Relaxed crystal structures

W2Mn (I4/mmm), relaxed in r2SCAN:
{"group": "I4/mmm", "cell": {"a": 3.149, "c": 9.03}, "sites": [["Mn", "2a", 0, 0, 0], ["W", "4e", 0, 0, 0.3318]]}

MnPtBe (I4mm), relaxed in r2SCAN:
{"group": "I4mm", "cell": {"a": 2.83, "c": 9.574}, "sites": [["Mn", "2a", 0, 0, 0], ["Be", "2a", 0, 0, 0.3277], ["Pt", "2a", 0, 0, 0.6993]]}

LiMnAu (P4/nmm), relaxed in r2SCAN:
{"group": "P4/nmm", "origin": 2, "cell": {"a": 3.278, "c": 8.677}, "sites": [["Mn", "2c", 0.25, 0.25, 0.0833], ["Au", "2c", 0.25, 0.25, 0.7502], ["Li", "2c", 0.25, 0.25, 0.4121]]}

Mn4Ni2Al3 (I4/mmm), relaxed in r2SCAN:
{"group": "I4/mmm", "cell": {"a": 2.798, "c": 29.667}, "sites": [["Al", "2a", 0, 0, 0], ["Ni", "4e", 0, 0, 0.4502], ["Al", "4e", 0, 0, 0.1003], ["Mn", "4e", 0, 0, 0.3411], ["Mn", "4e", 0, 0, 0.2186]]}

MgMnPd (P4/nmm), relaxed in r2SCAN:
{"group": "P4/nmm", "origin": 2, "cell": {"a": 3.235, "c": 9.325}, "sites": [["Mn", "2c", 0.25, 0.25, 0.0743], ["Pd", "2c", 0.25, 0.25, 0.7702], ["Mg", "2c", 0.25, 0.25, 0.388]]}

MgMnPt (P4/nmm), relaxed in r2SCAN:
{"group": "P4/nmm", "origin": 2, "cell": {"a": 3.269, "c": 9.012}, "sites": [["Mn", "2c", 0.25, 0.25, 0.0758], ["Pt", "2c", 0.25, 0.25, 0.7675], ["Mg", "2c", 0.25, 0.25, 0.3913]]}

LiMnAg (P4/nmm), relaxed in r2SCAN:
{"group": "P4/nmm", "origin": 2, "cell": {"a": 3.267, "c": 9.013}, "sites": [["Mn", "2c", 0.25, 0.25, 0.0771], ["Ag", "2c", 0.25, 0.25, 0.7529], ["Li", "2c", 0.25, 0.25, 0.4078]]}

MgMnPd (P4/mmm), relaxed in r2SCAN:
{"group": "P4/mmm", "cell": {"a": 3.219, "c": 18.896}, "sites": [["Pd", "1a", 0, 0, 0], ["Mn", "2h", 0.5, 0.5, 0.0758], ["Mn", "2g", 0, 0, 0.1508], ["Pd", "2h", 0.5, 0.5, 0.2289], ["Mg", "2g", 0, 0, 0.3074], ["Mg", "2h", 0.5, 0.5, 0.4206], ["Pd", "1b", 0, 0, 0.5]]}

MgMnPd (P4/nmm), relaxed in r2SCAN:
{"group": "P4/nmm", "origin": 2, "cell": {"a": 3.199, "c": 18.63}, "sites": [["Mn", "2c", 0.25, 0.25, 0.0397], ["Mn", "2c", 0.25, 0.25, 0.8819], ["Pd", "2c", 0.25, 0.25, 0.1951], ["Mg", "2c", 0.25, 0.25, 0.7209], ["Pd", "2c", 0.25, 0.25, 0.3634], ["Mg", "2c", 0.25, 0.25, 0.5574]]}
